Relaxed crystal structures

YTiSi (P4/nmm), relaxed in r2SCAN+D4:
{"group": "P4/nmm", "origin": 2, "cell": {"a": 4.011, "c": 7.659}, "sites": [["Y", "2c", 0.25, 0.25, 0.6511], ["Ti", "2a", 0.75, 0.25, 0], ["Si", "2c", 0.25, 0.25, 0.2358]]}

YTiSi (P4/nmm), no spin, relaxed in r2SCAN+D4:
{"group": "P4/nmm", "origin": 2, "cell": {"a": 4.035, "c": 7.534}, "sites": [["Y", "2c", 0.25, 0.25, 0.6557], ["Ti", "2a", 0.75, 0.25, 0], ["Si", "2c", 0.25, 0.25, 0.2362]]}

NbNI (P4/nmm), relaxed in r2SCAN+D4:
{"group": "P4/nmm", "origin": 2, "cell": {"a": 3.677, "c": 9.083}, "sites": [["Nb", "2c", 0.25, 0.25, 0.1059], ["N", "2a", 0.75, 0.25, 0], ["I", "2c", 0.25, 0.25, 0.6886]]}

NbNI (P4/nmm), relaxed in r2SCAN+D4:
{"group": "P4/nmm", "origin": 2, "cell": {"a": 4.058, "c": 9.298}, "sites": [["Nb", "2c", 0.25, 0.25, 0.0516], ["N", "2a", 0.75, 0.25, 0], ["I", "2c", 0.25, 0.25, 0.3367]]}

ArCuF (P4/nmm), relaxed in r2SCAN+D4:
{"group": "P4/nmm", "origin": 2, "cell": {"a": 4.079, "c": 7.838}, "sites": [["F", "2c", 0.25, 0.25, 0.0622], ["Cu", "2a", 0.75, 0.25, 0], ["Ar", "2c", 0.25, 0.25, 0.6417]]}

ArCuSe (P4/nmm), relaxed in r2SCAN+D4:
{"group": "P4/nmm", "origin": 2, "cell": {"a": 3.658, "c": 11.649}, "sites": [["Se", "2c", 0.25, 0.25, 0.1356], ["Cu", "2a", 0.75, 0.25, 0], ["Ar", "2c", 0.25, 0.25, 0.6143]]}
